Relaxed point defects in LuNiGaGe2 (Cmmm)

Each is one defect in a periodic cell, named by the atoms that it adds and removes. Nearby atoms may have rearranged, and its site needn't be the most stable one. Unless it was free, the lattice is the bulk crystal's, which may come from another functional.

One interstitial H atom (Ga4Ge8HLu4Ni4), relaxed in r2SCAN with the lattice free:
21
Lattice="5.9323 10.8315 0 -9.9042 -10.8222 -4.0712 7.8927 21.6724 4.0712" pbc="T T T"
Ge -3.971 1.273 -2.052
Ge -3.945 -1.246 -2.05
Ni -1.981 2.463 -2.048
Ge 0.002 6.151 -2.041
Ni -0.001 8.396 -2.041
Ge -1.982 4.664 -1.717
Lu 0.203 3.72 -0.007
H 1.988 4.931 -0.007
Lu 1.989 7.081 -0.007
Ga 0.012 9.622 -0.007
Ga 3.95 9.627 -0.007
Ga -0.013 12.053 -0.007
Ga 3.953 12.073 -0.007
Lu 1.769 14.566 -0.007
Lu 3.94 18.044 -0.007
Ge 3.95 15.495 1.704
Ni 3.951 13.294 2.034
Ge 5.935 16.982 2.028
Ni 5.931 19.227 2.028
Ge 7.92 20.417 2.036
Ge 7.894 22.936 2.038
